Relaxed point defects in BaS (Fm-3m)

Each is one defect in a periodic cell, named by the atoms that it adds and removes. Nearby atoms may have rearranged, and its site needn't be the most stable one. Unless it was free, the lattice is the bulk crystal's, which may come from another functional.

One S vacancy (Ba27S26, charge +2), relaxed in r2SCAN+rVV10:
53
Lattice="9.5896 0 -9.5896 0 9.5896 -9.5896 9.5896 9.5896 0" pbc="T T T"
S 9.641 9.636 -15.989
S 15.934 15.931 -15.989
Ba 19.166 15.994 -15.989
Ba 15.998 19.163 -15.989
Ba 6.401 6.397 -12.785
S 9.598 6.383 -12.8
Ba 12.787 6.404 -12.778
S 6.387 9.594 -12.801
Ba 9.584 9.581 -12.786
S 12.788 9.635 -12.841
Ba 6.407 12.783 -12.779
S 9.639 12.783 -12.841
S 15.935 12.783 -12.843
Ba 19.167 12.783 -12.779
S 12.787 15.931 -12.84
Ba 12.787 19.163 -12.777
Ba 12.787 12.784 -12.587
S 6.386 6.383 -9.589
Ba 9.584 6.397 -9.602
Ba 6.401 9.581 -9.602
S 9.599 9.594 -9.589
Ba 12.787 9.573 -9.609
S 15.976 9.594 -9.589
Ba 9.578 12.783 -9.61
S 12.789 12.784 -9.575
Ba 15.998 12.783 -9.611
S 9.599 15.972 -9.588
Ba 12.787 15.994 -9.609
S 9.64 3.194 -9.548
S 12.787 6.341 -9.545
S 3.198 9.636 -9.545
S 6.347 12.783 -9.55
S 6.372 3.194 -6.402
Ba 9.384 3.194 -6.4
S 9.64 6.342 -6.399
S 3.197 6.371 -6.399
Ba 6.408 6.404 -6.399
Ba 12.787 6.595 -6.398
Ba 3.197 9.382 -6.398
S 6.344 9.636 -6.4
Ba 9.577 9.573 -6.4
S 12.787 9.607 -6.398
Ba 6.601 12.783 -6.4
S 9.612 12.784 -6.399
Ba 12.787 12.783 -6.399
S 3.197 3.193 -3.224
S 6.386 6.383 -3.211
Ba 9.584 6.397 -3.196
Ba 6.401 9.581 -3.196
S 9.599 9.594 -3.211
Ba 3.198 3.194 -0.212
Ba 6.401 6.396 -0.013
Ba 9.584 9.58 -0.013

One S vacancy (Ba27S26, charge +1, atomic moments summing to 0.2 μB), loosely relaxed in r2SCAN+rVV10:
53
Lattice="9.5896 0 -9.5896 0 9.5896 -9.5896 9.5896 9.5896 0" pbc="T T T"
S 9.611 9.607 -15.991
S 15.963 15.96 -15.987
Ba 19.173 15.987 -15.99
Ba 15.991 19.17 -15.988
Ba 6.401 6.396 -12.786
S 9.597 6.385 -12.799
Ba 12.788 6.398 -12.785
S 6.39 9.591 -12.797
Ba 9.587 9.584 -12.789
S 12.789 9.607 -12.813
Ba 6.402 12.784 -12.785
S 9.612 12.783 -12.814
S 15.965 12.784 -12.811
Ba 19.174 12.783 -12.786
S 12.789 15.96 -12.812
Ba 12.788 19.17 -12.785
Ba 12.792 12.784 -12.731
S 9.609 3.193 -9.577
S 6.388 6.385 -9.59
Ba 9.585 6.396 -9.601
S 12.786 6.371 -9.575
S 3.196 9.607 -9.575
Ba 6.398 9.584 -9.599
S 9.595 9.591 -9.592
Ba 12.786 9.58 -9.603
S 15.978 9.592 -9.59
S 6.373 12.783 -9.575
Ba 9.583 12.783 -9.603
S 12.784 12.783 -9.61
Ba 15.99 12.784 -9.602
S 9.595 15.976 -9.592
Ba 12.786 15.987 -9.602
S 6.409 3.194 -6.396
Ba 9.529 3.193 -6.404
S 3.198 6.404 -6.398
Ba 6.401 6.397 -6.398
S 9.611 6.37 -6.401
Ba 12.788 6.452 -6.398
Ba 3.197 9.524 -6.4
S 6.374 9.607 -6.398
Ba 9.584 9.58 -6.4
S 12.787 9.573 -6.399
Ba 6.457 12.784 -6.395
S 9.577 12.783 -6.403
Ba 12.787 12.783 -6.399
S 3.201 3.194 -3.189
S 6.39 6.386 -3.207
Ba 9.587 6.393 -3.199
Ba 6.4 9.581 -3.197
S 9.597 9.592 -3.209
Ba 3.193 3.193 -0.068
Ba 6.398 6.393 -0.01
Ba 9.584 9.581 -0.013

One Ba vacancy (Ba26S27, charge -2), relaxed in r2SCAN+rVV10:
53
Lattice="9.5896 0 -9.5896 0 9.5896 -9.5896 9.5896 9.5896 0" pbc="T T T"
S 12.794 12.792 -15.979
S 15.976 15.975 -15.978
S 9.592 9.589 -15.846
Ba 6.4 6.398 -12.782
S 9.591 6.374 -12.805
Ba 12.781 6.399 -12.784
S 6.376 9.589 -12.805
Ba 9.59 9.588 -12.789
S 12.805 9.589 -12.805
Ba 6.401 12.78 -12.783
S 9.59 12.802 -12.805
Ba 12.781 12.78 -12.784
S 15.977 12.792 -12.795
S 12.794 15.975 -12.795
Ba 6.458 3.132 -9.591
S 9.591 3.336 -9.592
S 6.376 6.375 -9.592
Ba 9.59 6.394 -9.592
S 12.804 6.376 -9.592
S 3.339 9.589 -9.591
Ba 6.397 9.588 -9.592
S 9.591 9.589 -9.592
Ba 12.786 9.589 -9.592
S 15.843 9.589 -9.593
S 6.376 12.802 -9.593
Ba 9.59 12.783 -9.592
S 12.804 12.802 -9.593
S 9.59 15.841 -9.592
Ba 12.723 16.045 -9.593
Ba 6.456 -0.001 -6.457
Ba 9.59 3.132 -6.458
Ba 0.001 6.456 -6.458
Ba 3.132 9.589 -6.459
S 6.387 3.203 -6.389
S 3.205 6.385 -6.39
Ba 6.4 6.398 -6.401
S 9.59 6.375 -6.378
Ba 12.78 6.397 -6.402
S 6.377 9.588 -6.379
Ba 9.59 9.589 -6.396
S 12.805 9.589 -6.379
Ba 6.399 12.779 -6.401
S 9.591 12.803 -6.379
Ba 12.781 12.779 -6.402
S 9.59 9.589 -3.339
S 3.205 3.203 -3.206
S 6.387 6.385 -3.206
Ba 9.591 6.457 -3.135
Ba 6.459 9.589 -3.135
Ba 12.724 9.589 -3.138
Ba 9.591 12.721 -3.136
Ba 3.133 3.132 -0.003
Ba 6.458 6.456 -0.002

One Ba vacancy (Ba26S27, charge -1, atomic moments summing to 0.6 μB), relaxed in r2SCAN+rVV10:
53
Lattice="9.5896 0 -9.5896 0 9.5896 -9.5896 9.5896 9.5896 0" pbc="T T T"
S 12.792 12.786 -15.981
S 15.976 15.98 -15.978
S 9.585 9.589 -15.844
Ba 6.402 6.395 -12.78
S 9.592 6.393 -12.806
Ba 12.781 6.392 -12.784
S 6.392 9.589 -12.79
Ba 9.598 9.589 -12.782
S 12.793 9.589 -12.794
Ba 6.402 12.782 -12.78
S 9.592 12.784 -12.806
Ba 12.782 12.785 -12.783
S 15.979 12.786 -12.793
S 12.794 15.98 -12.796
Ba 9.592 3.169 -12.728
Ba 9.592 16.009 -12.729
Ba 6.454 3.169 -9.591
Ba 12.727 3.169 -9.594
S 9.591 3.327 -9.591
S 6.376 6.393 -9.59
Ba 9.59 6.375 -9.592
S 12.804 6.393 -9.594
S 3.34 9.589 -9.597
Ba 6.401 9.589 -9.585
S 9.59 9.589 -9.592
Ba 12.78 9.589 -9.599
S 15.842 9.589 -9.587
S 6.377 12.784 -9.59
Ba 9.591 12.802 -9.592
S 12.805 12.784 -9.594
S 9.59 15.851 -9.593
Ba 6.453 16.008 -9.591
Ba 12.727 16.009 -9.594
Ba 9.589 3.169 -6.455
Ba 9.589 16.009 -6.456
Ba 6.425 -0.001 -6.426
S 6.387 3.198 -6.388
S 3.202 6.391 -6.391
Ba 6.399 6.392 -6.401
S 9.589 6.393 -6.379
Ba 12.778 6.395 -6.404
Ba 3.161 9.589 -6.432
S 6.388 9.589 -6.391
Ba 9.582 9.588 -6.403
S 12.788 9.589 -6.393
Ba 6.399 12.785 -6.4
S 9.589 12.784 -6.378
Ba 12.779 12.782 -6.404
S 9.596 9.589 -3.341
S 3.205 3.198 -3.206
S 6.389 6.391 -3.204
Ba 6.431 9.589 -3.163
Ba 12.756 9.589 -3.168

One interstitial Ba atom (Ba28S27, charge +1, atomic moments summing to 0.3 μB), relaxed in r2SCAN+rVV10:
55
Lattice="9.5896 0 -9.5896 0 9.5896 -9.5896 9.5896 9.5896 0" pbc="T T T"
S 9.592 9.588 -15.981
S 12.731 12.7 -16.024
S 16.039 16.063 -16.027
Ba 14.386 14.385 -14.383
S 9.647 6.393 -12.775
S 12.784 9.524 -12.782
Ba 9.589 9.585 -12.805
S 6.397 9.654 -12.78
S 9.527 12.779 -12.775
S 16.04 12.699 -12.744
S 12.73 16.063 -12.743
Ba 6.652 6.66 -12.524
Ba 12.527 12.521 -12.524
S 6.405 12.78 -9.655
Ba 6.4 3.186 -9.563
S 9.59 3.202 -9.59
Ba 3.192 6.402 -9.564
Ba 9.59 6.382 -9.59
S 12.775 6.399 -9.647
S 3.198 9.59 -9.587
Ba 6.379 9.588 -9.591
S 9.59 9.586 -9.591
Ba 12.801 9.587 -9.589
S 15.98 9.59 -9.594
Ba 9.59 12.793 -9.59
S 9.59 15.973 -9.59
S 6.405 6.399 -9.533
S 12.775 12.78 -9.526
Ba 12.529 6.657 -6.655
Ba 6.652 12.52 -6.657
Ba 6.406 0.039 -6.406
Ba 3.222 3.218 -6.365
S 6.394 3.196 -6.398
Ba 9.558 3.184 -6.399
Ba 0.031 6.403 -6.398
S 3.194 6.388 -6.4
Ba 6.371 6.366 -6.369
S 9.533 6.392 -6.406
Ba 3.184 9.547 -6.404
S 6.394 9.524 -6.399
Ba 9.591 9.586 -6.376
S 12.783 9.653 -6.401
S 9.653 12.78 -6.405
Ba 3.184 0.04 -3.186
Ba 0.032 3.184 -3.193
S 3.196 3.196 -3.192
Ba 6.368 3.218 -3.225
Ba 3.219 6.365 -3.222
S 6.396 6.388 -3.191
Ba 9.559 6.403 -3.193
Ba 6.406 9.546 -3.187
S 9.588 9.588 -3.2
Ba 3.191 3.187 -0.027
Ba 6.398 6.402 -0.027
Ba 9.589 9.587 -0.001

S in place of one Ba atom (Ba26S28, charge +2), relaxed in r2SCAN+rVV10:
54
Lattice="9.5896 0 -9.5896 0 9.5896 -9.5896 9.5896 9.5896 0" pbc="T T T"
Ba 12.897 12.897 -19.169
S 9.989 9.995 -18.78
S 9.68 9.688 -16.738
S 12.774 12.773 -16.003
Ba 16 12.806 -15.965
Ba 12.809 15.998 -15.966
S 16.018 16.015 -15.978
Ba 12.899 9.606 -15.877
Ba 9.606 12.9 -15.876
Ba 6.398 6.392 -12.791
S 9.601 6.388 -12.797
S 6.392 9.594 -12.794
S 12.742 9.601 -12.811
S 9.605 12.736 -12.809
Ba 12.81 12.806 -12.777
S 16.018 12.794 -12.758
S 12.801 16.014 -12.758
Ba 9.583 9.576 -12.708
Ba 9.597 16.065 -12.71
S 6.39 6.389 -9.588
S 12.74 6.376 -9.583
Ba 9.583 6.472 -9.606
S 9.545 9.537 -9.647
Ba 6.483 9.576 -9.606
Ba 12.779 9.585 -9.601
S 15.866 9.611 -9.568
S 6.374 12.736 -9.581
Ba 15.915 12.719 -9.584
Ba 9.589 12.772 -9.597
S 12.784 12.783 -9.578
S 9.613 15.87 -9.571
Ba 12.723 15.912 -9.585
Ba 6.477 16.063 -9.59
S 9.683 2.458 -9.5
S 2.443 9.686 -9.505
Ba 15.911 9.6 -6.462
Ba 9.601 15.912 -6.462
Ba 3.216 3.215 -6.379
S 6.447 3.19 -6.404
S 3.19 6.448 -6.407
Ba 6.399 6.397 -6.38
S 9.604 6.377 -6.448
S 6.374 9.602 -6.447
Ba 9.587 9.586 -6.41
S 12.782 9.606 -6.406
S 9.608 12.784 -6.402
S 9.617 9.612 -3.322
Ba 12.722 9.599 -3.275
Ba 9.602 12.718 -3.271
Ba 6.401 3.212 -3.196
Ba 3.217 6.397 -3.199
S 6.4 6.398 -3.196
S 3.193 3.19 -3.148
Ba 6.482 9.593 -3.117

S in place of one Ba atom (Ba26S28, charge -2), relaxed in r2SCAN+rVV10:
54
Lattice="9.5896 0 -9.5896 0 9.5896 -9.5896 9.5896 9.5896 0" pbc="T T T"
Ba 9.594 12.657 -16.084
Ba 16.055 19.124 -16.059
S 12.787 12.748 -15.99
Ba 12.774 15.947 -16.004
S 15.971 15.921 -15.977
S 9.587 9.5 -15.792
S 9.592 6.345 -12.793
S 6.377 9.547 -12.811
S 12.802 9.547 -12.814
Ba 9.591 9.564 -12.786
Ba 6.398 12.732 -12.789
Ba 12.788 12.732 -12.791
S 15.994 12.736 -12.783
S 9.593 12.761 -12.827
S 12.8 15.92 -12.806
Ba 16 15.942 -12.777
Ba 9.592 15.998 -12.741
Ba 12.722 19.121 -12.727
S 9.578 3.765 -9.623
S 6.395 6.344 -9.596
S 12.789 6.349 -9.597
Ba 9.59 6.615 -9.598
S 3.39 9.501 -9.603
S 15.799 9.511 -9.602
Ba 6.4 9.563 -9.597
Ba 12.784 9.561 -9.6
S 9.592 9.658 -9.594
Ba 3.1 12.648 -9.591
Ba 16.076 12.642 -9.59
S 6.357 12.759 -9.594
Ba 9.593 12.794 -9.594
S 12.832 12.759 -9.595
S 9.591 15.835 -9.596
Ba 6.444 15.994 -9.596
Ba 12.74 15.992 -9.598
S 9.658 1.711 -9.464
Ba 3.117 9.539 -6.48
S 6.4 3.154 -6.403
S 3.209 6.333 -6.389
Ba 6.406 6.357 -6.415
S 9.59 6.353 -6.397
S 6.374 9.548 -6.386
S 12.803 9.549 -6.385
Ba 9.588 9.56 -6.402
Ba 6.395 12.732 -6.4
Ba 12.787 12.734 -6.402
S 9.592 12.761 -6.357
Ba 9.59 15.993 -6.448
S 9.588 9.517 -3.384
S 3.192 3.151 -3.196
S 6.383 6.329 -3.215
Ba 3.184 6.355 -3.191
Ba 6.458 9.529 -3.14
Ba 9.594 12.645 -3.124

S in place of one Ba atom (Ba26S28, charge -4), relaxed in r2SCAN+rVV10:
54
Lattice="9.5896 0 -9.5896 0 9.5896 -9.5896 9.5896 9.5896 0" pbc="T T T"
Ba 9.597 12.57 -16.196
Ba 16.203 19.173 -16.203
S 12.851 12.775 -16.003
S 15.998 15.922 -16.003
S 9.828 9.357 -15.514
S 16 12.773 -12.851
Ba 6.432 6.379 -12.805
S 9.587 6.366 -12.819
Ba 12.778 6.406 -12.783
S 6.391 9.571 -12.81
S 12.816 9.592 -12.813
Ba 6.432 12.753 -12.819
S 9.615 12.789 -12.808
Ba 12.804 12.751 -12.809
Ba 9.607 16.016 -12.756
S 12.817 15.957 -12.82
Ba 12.755 19.166 -12.763
Ba 9.593 9.588 -12.669
S 9.822 3.659 -9.826
S 15.513 9.365 -9.828
S 6.39 6.37 -9.616
S 12.817 6.369 -9.592
Ba 9.594 6.511 -9.598
S 3.354 9.558 -9.63
Ba 6.389 9.572 -9.609
Ba 12.668 9.588 -9.597
Ba 16.202 12.565 -9.597
S 6.407 12.774 -9.616
Ba 9.608 12.796 -9.61
S 12.808 12.787 -9.619
S 9.623 15.827 -9.629
Ba 12.751 16.015 -9.61
S 9.528 9.653 -9.527
S 8.542 1.053 -8.533
Ba 3.162 9.567 -6.466
Ba 9.62 16.019 -6.466
S 3.244 6.354 -6.411
Ba 6.432 6.367 -6.432
S 9.615 6.371 -6.395
Ba 12.802 6.379 -6.435
S 6.405 9.568 -6.408
Ba 9.607 9.571 -6.388
S 12.808 9.569 -6.398
Ba 6.427 12.753 -6.429
S 9.613 12.773 -6.411
Ba 12.815 12.751 -6.432
S 6.323 3.269 -6.327
S 9.624 9.557 -3.355
S 3.241 3.187 -3.24
S 6.406 6.354 -3.243
Ba 6.463 9.564 -3.167
Ba 9.62 12.721 -3.168
Ba 3.162 3.133 -0.03
Ba 6.464 6.432 -0.033

S in place of one Ba atom (Ba26S28, charge +1, atomic moments summing to 0.6 μB), loosely relaxed in r2SCAN+rVV10:
54
Lattice="9.5896 0 -9.5896 0 9.5896 -9.5896 9.5896 9.5896 0" pbc="T T T"
Ba 12.884 12.881 -19.169
S 10.266 10.268 -18.511
S 9.673 9.679 -16.428
S 12.789 12.787 -15.986
S 16.003 16.001 -15.99
Ba 12.881 9.606 -15.895
Ba 9.607 12.881 -15.892
S 9.591 6.369 -12.816
S 6.371 9.586 -12.816
Ba 9.572 9.566 -12.816
S 12.743 9.594 -12.805
S 9.598 12.742 -12.803
Ba 12.8 12.796 -12.773
S 16.004 12.782 -12.772
S 12.786 16 -12.773
Ba 15.978 15.974 -12.798
S 9.485 9.487 -9.701
S 6.37 6.369 -9.596
Ba 9.57 6.365 -9.616
S 12.742 6.382 -9.59
Ba 6.37 9.567 -9.615
Ba 12.741 9.577 -9.607
S 15.811 9.592 -9.591
S 6.383 12.743 -9.589
Ba 9.581 12.738 -9.605
Ba 15.939 12.699 -9.591
S 12.783 12.781 -9.58
S 9.594 15.815 -9.592
Ba 12.705 15.934 -9.593
S 9.678 2.775 -9.507
S 2.764 9.677 -9.514
Ba 15.933 9.592 -6.483
Ba 9.594 15.934 -6.482
Ba 3.207 3.204 -6.39
S 6.428 3.188 -6.405
S 3.19 6.427 -6.407
Ba 6.393 6.391 -6.392
S 9.596 6.382 -6.444
Ba 12.799 6.41 -6.388
S 6.381 9.594 -6.442
Ba 9.579 9.577 -6.445
S 12.781 9.603 -6.405
Ba 6.413 12.797 -6.385
S 9.606 12.782 -6.402
S 9.595 9.592 -3.374
Ba 12.704 9.592 -3.252
S 3.192 3.188 -3.168
Ba 6.395 3.199 -3.202
Ba 3.204 6.391 -3.203
S 6.388 6.384 -3.21
Ba 9.595 12.699 -3.247
Ba 9.584 6.465 -3.128
Ba 6.469 9.579 -3.128
Ba 6.469 6.465 -0.014

S in place of one Ba atom (Ba26S28, charge -1, atomic moments summing to 0.6 μB), loosely relaxed in r2SCAN+rVV10:
54
Lattice="9.5896 0 -9.5896 0 9.5896 -9.5896 9.5896 9.5896 0" pbc="T T T"
S 12.819 12.811 -15.956
S 15.978 15.953 -15.995
S 9.563 9.559 -15.857
Ba 9.618 12.748 -15.938
S 9.581 6.32 -12.789
S 6.37 9.56 -12.822
Ba 9.576 9.55 -12.788
S 12.773 9.568 -12.828
Ba 6.39 12.749 -12.795
S 9.588 12.76 -12.791
Ba 12.785 12.758 -12.782
S 15.987 12.762 -12.789
S 12.782 15.951 -12.8
Ba 15.977 15.961 -12.801
S 9.562 3.3 -9.626
S 6.399 6.318 -9.607
S 12.769 6.346 -9.602
Ba 9.586 6.439 -9.602
S 3.338 9.549 -9.628
Ba 6.401 9.55 -9.613
S 9.562 9.536 -9.628
Ba 12.756 9.555 -9.615
S 15.806 9.565 -9.616
Ba 3.232 12.728 -9.566
Ba 9.583 12.743 -9.6
Ba 15.918 12.678 -9.602
S 6.388 12.758 -9.599
S 12.782 12.767 -9.592
S 9.584 15.801 -9.602
Ba 6.454 16.024 -9.606
Ba 12.712 15.993 -9.604
S 10.129 1.409 -8.999
Ba 3.136 9.599 -6.467
Ba 16.003 9.564 -6.476
Ba 9.584 15.994 -6.477
S 6.405 3.179 -6.414
S 3.192 6.376 -6.406
Ba 6.386 6.38 -6.41
S 9.585 6.355 -6.419
Ba 12.786 6.397 -6.402
S 6.362 9.569 -6.415
Ba 9.573 9.559 -6.431
S 12.781 9.581 -6.409
Ba 6.404 12.759 -6.405
S 9.596 12.77 -6.405
Ba 12.784 12.762 -6.404
S 9.575 9.57 -3.379
Ba 9.584 12.681 -3.273
S 3.183 3.177 -3.191
Ba 3.188 6.377 -3.211
S 6.381 6.35 -3.218
Ba 6.437 9.555 -3.163
Ba 12.715 9.562 -3.185
Ba 9.582 6.44 -3.141

S in place of one Ba atom (Ba26S28, charge -3, atomic moments summing to 0.6 μB), loosely relaxed in r2SCAN+rVV10:
54
Lattice="9.5896 0 -9.5896 0 9.5896 -9.5896 9.5896 9.5896 0" pbc="T T T"
Ba 9.609 12.68 -16.079
S 12.825 12.777 -15.991
S 15.995 15.958 -16.004
S 9.682 9.39 -15.605
Ba 6.429 6.384 -12.808
S 9.6 6.353 -12.8
S 6.398 9.569 -12.846
S 12.811 9.573 -12.83
Ba 6.416 12.746 -12.803
Ba 12.804 12.747 -12.793
S 9.608 12.779 -12.794
S 15.993 12.766 -12.823
S 12.811 15.946 -12.818
Ba 12.761 19.155 -12.773
Ba 9.598 9.576 -12.697
Ba 9.603 16.023 -12.737
S 9.684 3.603 -9.754
S 15.633 9.417 -9.718
S 6.387 6.347 -9.614
S 12.795 6.34 -9.605
Ba 9.584 6.507 -9.589
S 3.366 9.538 -9.639
Ba 6.396 9.559 -9.619
S 9.55 9.628 -9.551
Ba 12.707 9.569 -9.611
Ba 16.162 12.596 -9.587
Ba 3.113 12.673 -9.6
S 6.371 12.761 -9.607
Ba 9.596 12.774 -9.599
S 12.813 12.77 -9.608
S 9.6 15.813 -9.605
Ba 6.445 15.989 -9.618
Ba 12.743 16.005 -9.61
S 8.993 1.263 -8.764
Ba 6.656 0.045 -6.65
Ba 3.104 9.568 -6.497
S 6.353 3.235 -6.354
S 3.227 6.357 -6.406
Ba 6.414 6.377 -6.426
S 9.609 6.372 -6.389
Ba 12.81 6.393 -6.431
S 6.378 9.57 -6.404
Ba 9.607 9.568 -6.401
S 12.837 9.572 -6.411
Ba 12.807 12.747 -6.426
Ba 6.41 12.757 -6.42
S 9.603 12.763 -6.396
Ba 9.61 15.985 -6.449
S 9.614 9.559 -3.367
S 3.22 3.18 -3.223
Ba 3.191 6.386 -3.2
S 6.398 6.353 -3.234
Ba 6.464 9.559 -3.157
Ba 9.602 12.702 -3.175

Ba in place of one S atom (Ba28S26, charge +2, atomic moments summing to 0.6 μB), relaxed in r2SCAN+rVV10:
54
Lattice="9.5896 0 -9.5896 0 9.5896 -9.5896 9.5896 9.5896 0" pbc="T T T"
S 9.707 9.688 -15.988
S 15.986 15.981 -16.007
Ba 11.666 11.712 -14.855
S 12.804 9.691 -12.925
S 9.694 12.836 -12.91
Ba 6.432 6.423 -12.811
S 9.62 6.415 -12.829
S 6.411 9.617 -12.831
S 16.039 12.817 -12.786
S 12.808 15.988 -12.819
Ba 9.527 9.533 -12.735
Ba 13.032 12.99 -12.271
S 9.565 3.236 -9.676
S 3.24 9.571 -9.669
S 6.391 6.395 -9.592
Ba 9.608 6.427 -9.645
S 12.8 6.385 -9.597
Ba 6.439 9.611 -9.648
S 9.624 9.62 -9.618
Ba 12.815 9.568 -9.605
S 16.006 9.618 -9.62
S 6.38 12.799 -9.59
Ba 9.568 12.814 -9.595
Ba 15.986 12.794 -9.611
S 9.615 16.006 -9.614
Ba 12.787 15.981 -9.614
S 12.781 12.774 -9.397
Ba 9.081 3.396 -6.671
Ba 3.432 9.125 -6.668
S 6.2 3.189 -6.406
S 3.198 6.227 -6.409
Ba 6.403 6.396 -6.398
S 9.62 6.389 -6.427
Ba 12.817 6.455 -6.422
S 12.809 9.536 -6.431
S 6.432 9.59 -6.44
Ba 9.61 9.601 -6.417
Ba 15.992 9.572 -6.428
Ba 6.452 12.8 -6.396
S 9.545 12.801 -6.427
Ba 9.578 15.991 -6.422
Ba 12.698 12.704 -6.311
S 3.216 3.211 -3.162
Ba 6.388 3.22 -3.19
Ba 3.215 6.397 -3.196
S 6.408 6.414 -3.231
Ba 9.604 6.44 -3.22
Ba 6.436 9.616 -3.232
S 9.613 9.608 -3.23
Ba 12.8 9.6 -3.234
Ba 9.609 12.8 -3.233
Ba 3.181 3.194 -0.063
Ba 0.035 0.035 -0.043
Ba 6.413 6.412 -0.031

Ba in place of one S atom (Ba28S26, charge +4), relaxed in r2SCAN+rVV10:
54
Lattice="9.5896 0 -9.5896 0 9.5896 -9.5896 9.5896 9.5896 0" pbc="T T T"
Ba 16.021 16.017 -19.158
Ba 11.85 11.849 -16.902
Ba 9.568 6.391 -15.956
Ba 6.392 9.567 -15.957
S 9.846 9.844 -15.971
S 15.959 15.957 -15.961
Ba 9.568 3.213 -12.78
Ba 6.418 6.416 -12.754
S 9.625 6.403 -12.765
Ba 12.787 6.396 -12.768
Ba 3.215 9.567 -12.778
S 6.404 9.622 -12.766
S 12.808 9.639 -12.816
Ba 6.398 12.785 -12.771
S 9.636 12.807 -12.816
S 15.956 12.8 -12.805
S 12.801 15.958 -12.802
Ba 9.608 9.608 -12.732
Ba 16.021 9.605 -12.741
Ba 9.605 16.018 -12.74
Ba 12.803 12.805 -12.59
Ba 6.39 3.212 -9.603
Ba 3.214 6.391 -9.602
Ba 9.608 6.435 -9.564
Ba 6.44 9.607 -9.564
S 9.618 9.613 -9.552
Ba 12.801 9.575 -9.591
Ba 9.58 12.799 -9.59
S 12.802 12.799 -9.632
S 12.809 6.349 -9.527
S 6.405 6.403 -9.547
S 16.003 9.625 -9.544
S 6.355 12.806 -9.537
S 9.63 16.002 -9.542
S 9.848 3.194 -9.318
S 3.199 9.846 -9.318
Ba 12.656 12.655 -6.512
S 6.119 3.182 -6.399
S 3.184 6.121 -6.397
Ba 6.402 6.397 -6.386
S 9.645 6.35 -6.363
Ba 12.808 6.575 -6.364
S 12.801 9.535 -6.368
S 6.356 9.638 -6.364
Ba 9.579 9.575 -6.369
Ba 6.58 12.805 -6.369
S 9.538 12.799 -6.367
Ba 8.942 3.387 -6.191
Ba 3.392 8.944 -6.191
S 3.182 3.182 -3.456
S 6.383 6.384 -3.201
S 9.628 9.626 -3.165
Ba 3.387 3.383 -0.633
Ba 9.544 9.544 -0.036

Ba in place of one S atom (Ba28S26, charge -2), relaxed in r2SCAN+rVV10:
54
Lattice="9.5896 0 -9.5896 0 9.5896 -9.5896 9.5896 9.5896 0" pbc="T T T"
Ba 9.616 9.61 -19.158
Ba 15.965 15.962 -19.16
Ba 9.588 6.399 -15.985
Ba 6.399 9.584 -15.983
S 9.569 9.569 -15.987
Ba 12.788 12.786 -15.987
S 16.008 16.004 -15.983
Ba 9.587 3.196 -12.781
S 9.59 6.397 -12.785
Ba 12.79 6.398 -12.783
Ba 3.199 9.586 -12.783
S 6.396 9.589 -12.787
Ba 9.612 9.611 -12.808
S 12.79 9.564 -12.762
Ba 15.963 9.61 -12.809
Ba 6.402 12.787 -12.781
S 9.559 12.787 -12.756
Ba 12.775 12.784 -12.751
S 16.013 12.787 -12.761
Ba 9.612 15.962 -12.808
S 12.79 16.007 -12.762
Ba 15.963 15.962 -12.81
S 9.564 3.196 -9.617
Ba 3.197 6.399 -9.596
S 6.397 6.396 -9.592
Ba 9.614 6.373 -9.569
S 12.788 6.418 -9.616
S 3.197 9.566 -9.615
Ba 6.375 9.611 -9.571
S 9.591 9.589 -9.59
Ba 12.788 9.586 -9.596
S 15.988 9.586 -9.592
S 6.429 12.787 -9.622
Ba 9.587 12.787 -9.599
S 12.794 12.788 -9.591
Ba 15.99 12.786 -9.599
S 9.591 15.985 -9.591
Ba 3.199 3.196 -6.393
S 6.397 3.196 -6.4
Ba 9.55 3.199 -6.379
S 3.199 6.39 -6.395
Ba 6.4 6.399 -6.392
S 9.569 6.415 -6.396
Ba 12.787 6.452 -6.396
Ba 3.2 9.53 -6.392
S 6.419 9.568 -6.393
Ba 9.588 9.584 -6.394
S 12.789 9.593 -6.394
Ba 6.436 12.786 -6.407
S 9.59 12.787 -6.391
S 3.194 3.197 -3.195
S 6.396 6.395 -3.196
S 9.589 9.586 -3.195
Ba 3.212 3.198 -0.036

Ba in place of one S atom (Ba28S26, charge +3, atomic moments summing to 0.2 μB), relaxed in r2SCAN+rVV10:
54
Lattice="9.5896 0 -9.5896 0 9.5896 -9.5896 9.5896 9.5896 0" pbc="T T T"
Ba 16.024 16.021 -19.147
Ba 11.641 11.642 -17.119
Ba 9.571 6.39 -15.951
S 15.983 15.98 -15.959
Ba 6.389 9.569 -15.95
S 9.736 9.736 -15.945
Ba 9.572 3.218 -12.783
Ba 6.416 6.413 -12.755
S 9.621 6.408 -12.761
Ba 12.786 6.402 -12.764
Ba 3.221 9.569 -12.78
S 6.411 9.616 -12.76
S 12.813 9.607 -12.755
Ba 6.404 12.782 -12.767
S 9.608 12.809 -12.761
S 15.983 12.798 -12.776
S 12.802 15.98 -12.776
Ba 9.607 9.605 -12.72
Ba 16.026 9.609 -12.734
Ba 12.812 12.808 -12.706
Ba 9.614 16.021 -12.736
Ba 6.387 3.218 -9.598
Ba 3.22 6.39 -9.598
Ba 9.606 6.449 -9.565
S 12.81 6.406 -9.554
Ba 6.451 9.605 -9.564
S 9.619 9.617 -9.552
Ba 12.804 9.604 -9.564
S 6.41 12.809 -9.562
Ba 9.607 12.802 -9.564
S 12.805 12.806 -9.638
S 6.41 6.408 -9.549
S 16.002 9.62 -9.547
S 9.622 16.001 -9.548
S 9.733 3.224 -9.437
S 3.225 9.735 -9.435
Ba 12.682 12.685 -6.487
S 6.182 3.192 -6.382
S 3.195 6.189 -6.385
Ba 6.405 6.402 -6.385
S 9.616 6.406 -6.361
Ba 12.812 6.462 -6.359
S 12.808 9.531 -6.362
S 6.415 9.607 -6.358
Ba 9.607 9.604 -6.367
Ba 6.464 12.808 -6.359
S 9.531 12.806 -6.365
Ba 9.033 3.443 -6.136
Ba 3.452 9.042 -6.129
S 3.198 3.192 -3.398
S 6.391 6.389 -3.19
S 9.624 9.619 -3.169
Ba 3.445 3.444 -0.548
Ba 9.507 9.508 -0.074
